Relaxed structures: P-6m2 GaSe(0001) on Cm ScAl3N4(010) [wurtzite (11-20)]

9 cells of GaSe(0001) on 2 of ScAl3N4(010), with [11-20] along [001]; the film is strained by +3.5% and −0.9% in the plane and −0.8% along its normal. The learned potential PET-MAD placed the film on the substrate, for up to three pairs of terminations. DFT then relaxed up to 6 Å on each side of the interface, with the rest of the substrate held and the rest of the film rigid, and the same atoms of each slab alone.

The strained slab of P-6m2 GaSe(0001) alone (72 Ga and 72 Se atoms), relaxed in r2SCAN+rVV10:
144
Lattice="-11.1839 0 0 -5.5923 -10.1111 0 0 0 43.2" pbc="T T F"
Se -14.43 -7.483 7.311
Se -10.702 -7.483 7.311
Se -6.974 -7.483 7.311
Se -12.566 -4.113 7.311
Se -8.838 -4.113 7.311
Se -5.11 -4.113 7.311
Se -10.702 -0.743 7.311
Se -6.974 -0.743 7.311
Se -3.246 -0.743 7.311
Ga -14.431 -9.707 8.449
Ga -10.703 -9.707 8.449
Ga -6.975 -9.707 8.449
Ga -12.567 -6.337 8.449
Ga -8.839 -6.337 8.449
Ga -5.111 -6.337 8.449
Ga -10.703 -2.966 8.449
Ga -6.975 -2.966 8.449
Ga -3.247 -2.966 8.449
Ga -14.432 -9.706 10.889
Ga -10.704 -9.706 10.889
Ga -6.976 -9.706 10.889
Ga -12.568 -6.336 10.889
Ga -8.84 -6.336 10.889
Ga -5.112 -6.336 10.889
Ga -10.704 -2.966 10.889
Ga -6.976 -2.966 10.889
Ga -3.248 -2.966 10.889
Se -14.432 -7.484 12.027
Se -10.704 -7.484 12.027
Se -6.976 -7.484 12.027
Se -12.568 -4.114 12.027
Se -8.84 -4.114 12.027
Se -5.112 -4.114 12.027
Se -10.704 -0.743 12.027
Se -6.976 -0.743 12.027
Se -3.248 -0.743 12.027
Se -12.571 -8.62 15.274
Se -8.843 -8.62 15.274
Se -5.115 -8.62 15.274
Se -10.707 -5.25 15.274
Se -6.979 -5.25 15.274
Se -3.251 -5.25 15.274
Se -8.843 -1.88 15.274
Se -5.115 -1.88 15.274
Se -1.387 -1.88 15.274
Ga -14.436 -7.472 16.41
Ga -10.708 -7.472 16.41
Ga -6.98 -7.472 16.41
Ga -12.572 -4.102 16.41
Ga -8.844 -4.102 16.41
Ga -5.116 -4.102 16.41
Ga -10.708 -0.731 16.41
Ga -6.98 -0.731 16.41
Ga -3.252 -0.731 16.41
Ga -14.433 -7.479 18.842
Ga -10.705 -7.479 18.842
Ga -6.977 -7.479 18.842
Ga -12.569 -4.109 18.842
Ga -8.841 -4.109 18.842
Ga -5.113 -4.109 18.842
Ga -10.705 -0.738 18.842
Ga -6.977 -0.738 18.842
Ga -3.249 -0.738 18.842
Se -12.57 -8.628 19.978
Se -8.842 -8.628 19.978
Se -5.114 -8.628 19.978
Se -10.706 -5.258 19.978
Se -6.978 -5.258 19.978
Se -3.25 -5.258 19.978
Se -8.842 -1.887 19.978
Se -5.114 -1.887 19.978
Se -1.386 -1.887 19.978
Se -14.433 -7.48 23.222
Se -10.705 -7.48 23.222
Se -6.977 -7.48 23.222
Se -12.569 -4.11 23.222
Se -8.841 -4.11 23.222
Se -5.113 -4.11 23.222
Se -10.705 -0.739 23.222
Se -6.977 -0.739 23.222
Se -3.249 -0.739 23.222
Ga -14.434 -9.703 24.356
Ga -10.706 -9.703 24.356
Ga -6.978 -9.703 24.356
Ga -12.57 -6.333 24.356
Ga -8.842 -6.333 24.356
Ga -5.114 -6.333 24.356
Ga -10.706 -2.962 24.356
Ga -6.978 -2.962 24.356
Ga -3.25 -2.962 24.356
Ga -14.432 -9.708 26.788
Ga -10.704 -9.708 26.788
Ga -6.976 -9.708 26.788
Ga -12.567 -6.337 26.788
Ga -8.839 -6.337 26.788
Ga -5.112 -6.337 26.788
Ga -10.703 -2.967 26.788
Ga -6.975 -2.967 26.788
Ga -3.248 -2.967 26.788
Se -14.432 -7.484 27.924
Se -10.704 -7.484 27.924
Se -6.976 -7.484 27.924
Se -12.568 -4.114 27.924
Se -8.84 -4.114 27.924
Se -5.112 -4.114 27.924
Se -10.704 -0.743 27.924
Se -6.976 -0.743 27.924
Se -3.248 -0.743 27.924
Se -12.571 -8.62 31.171
Se -8.843 -8.62 31.171
Se -5.115 -8.62 31.171
Se -10.707 -5.25 31.171
Se -6.979 -5.25 31.171
Se -3.251 -5.25 31.171
Se -8.843 -1.88 31.171
Se -5.115 -1.88 31.171
Se -1.387 -1.88 31.171
Ga -14.435 -7.472 32.309
Ga -10.707 -7.472 32.309
Ga -6.979 -7.472 32.309
Ga -12.571 -4.101 32.309
Ga -8.843 -4.101 32.309
Ga -5.115 -4.101 32.309
Ga -10.707 -0.731 32.309
Ga -6.979 -0.731 32.309
Ga -3.251 -0.731 32.309
Ga -14.435 -7.474 34.75
Ga -10.707 -7.474 34.75
Ga -6.979 -7.474 34.75
Ga -12.571 -4.103 34.75
Ga -8.843 -4.103 34.75
Ga -5.115 -4.103 34.75
Ga -10.707 -0.733 34.75
Ga -6.979 -0.733 34.75
Ga -3.251 -0.733 34.75
Se -12.57 -8.62 35.889
Se -8.842 -8.62 35.889
Se -5.114 -8.62 35.889
Se -10.706 -5.25 35.889
Se -6.978 -5.25 35.889
Se -3.25 -5.25 35.889
Se -8.842 -1.879 35.889
Se -5.114 -1.879 35.889
Se -1.386 -1.879 35.889
